Relaxed crystal structures

HfNb3Ga2C2 (P3m1), relaxed in r2SCAN:
{"group": "P3m1", "cell": {"a": 3.164, "c": 13.673}, "sites": [["Hf", "1a", 0, 0, 0], ["Nb", "1a", 0, 0, 0.3229], ["Nb", "1b", "1/3", "2/3", 0.5002], ["Nb", "1b", "1/3", "2/3", 0.816], ["Ga", "1a", 0, 0, 0.6577], ["Ga", "1b", "1/3", "2/3", 0.1655], ["C", "1c", "2/3", "1/3", 0.4113], ["C", "1c", "2/3", "1/3", 0.9063]]}

Nb3Ga (Pm-3n), relaxed in PBE:
{"group": "Pm-3n", "cell": {"a": 5.182}, "sites": [["Ga", "2a", 0, 0, 0], ["Nb", "6c", 0.25, 0, 0.5]]}

HfNb3GaC3 (P3m1), relaxed in r2SCAN:
{"group": "P3m1", "cell": {"a": 3.161, "c": 12.146}, "sites": [["Nb", "1a", 0, 0, 0], ["C", "1c", "2/3", "1/3", 0.0979], ["Nb", "1b", "1/3", "2/3", 0.2046], ["C", "1a", 0, 0, 0.3122], ["Hf", "1c", "2/3", "1/3", 0.4275], ["C", "1b", "1/3", "2/3", 0.5399], ["Nb", "1a", 0, 0, 0.6418], ["Ga", "1b", "1/3", "2/3", 0.8213]]}

Nb3GaC2 (R3m), relaxed in r2SCAN:
{"group": "R3m", "cell": {"a": 3.116, "c": 28.554}, "sites": [["Nb", "3a", 0, 0, 0], ["C", "3a", 0, 0, 0.7099], ["Nb", "3a", 0, 0, 0.4228], ["C", "3a", 0, 0, 0.1359], ["Nb", "3a", 0, 0, 0.8461], ["Ga", "3a", 0, 0, 0.2569]]}

HfNb3GaC3 (P3m1), relaxed in PBEsol:
{"group": "P3m1", "cell": {"a": 3.138, "c": 12.075}, "sites": [["Nb", "1a", 0, 0, 0], ["C", "1c", "2/3", "1/3", 0.0979], ["Nb", "1b", "1/3", "2/3", 0.2047], ["C", "1a", 0, 0, 0.3121], ["Hf", "1c", "2/3", "1/3", 0.4274], ["C", "1b", "1/3", "2/3", 0.5406], ["Nb", "1a", 0, 0, 0.6416], ["Ga", "1b", "1/3", "2/3", 0.821]]}

HfNb3GaC3 (R3m), relaxed in r2SCAN:
{"group": "R3m", "cell": {"a": 3.169, "c": 36.441}, "sites": [["Nb", "3a", 0, 0, 0], ["C", "3a", 0, 0, 0.3653], ["Nb", "3a", 0, 0, 0.7344], ["C", "3a", 0, 0, 0.1036], ["Hf", "3a", 0, 0, 0.4749], ["C", "3a", 0, 0, 0.8461], ["Nb", "3a", 0, 0, 0.2128], ["Ga", "3a", 0, 0, 0.606]]}

Hf3Ga (P63/mmc), relaxed in r2SCAN:
{"group": "P6_3/mmc", "cell": {"a": 6.084, "c": 4.967}, "sites": [["Ga", "2c", "1/3", "2/3", 0.25], ["Hf", "6h", 0.8298, 0.6596, 0.25]]}
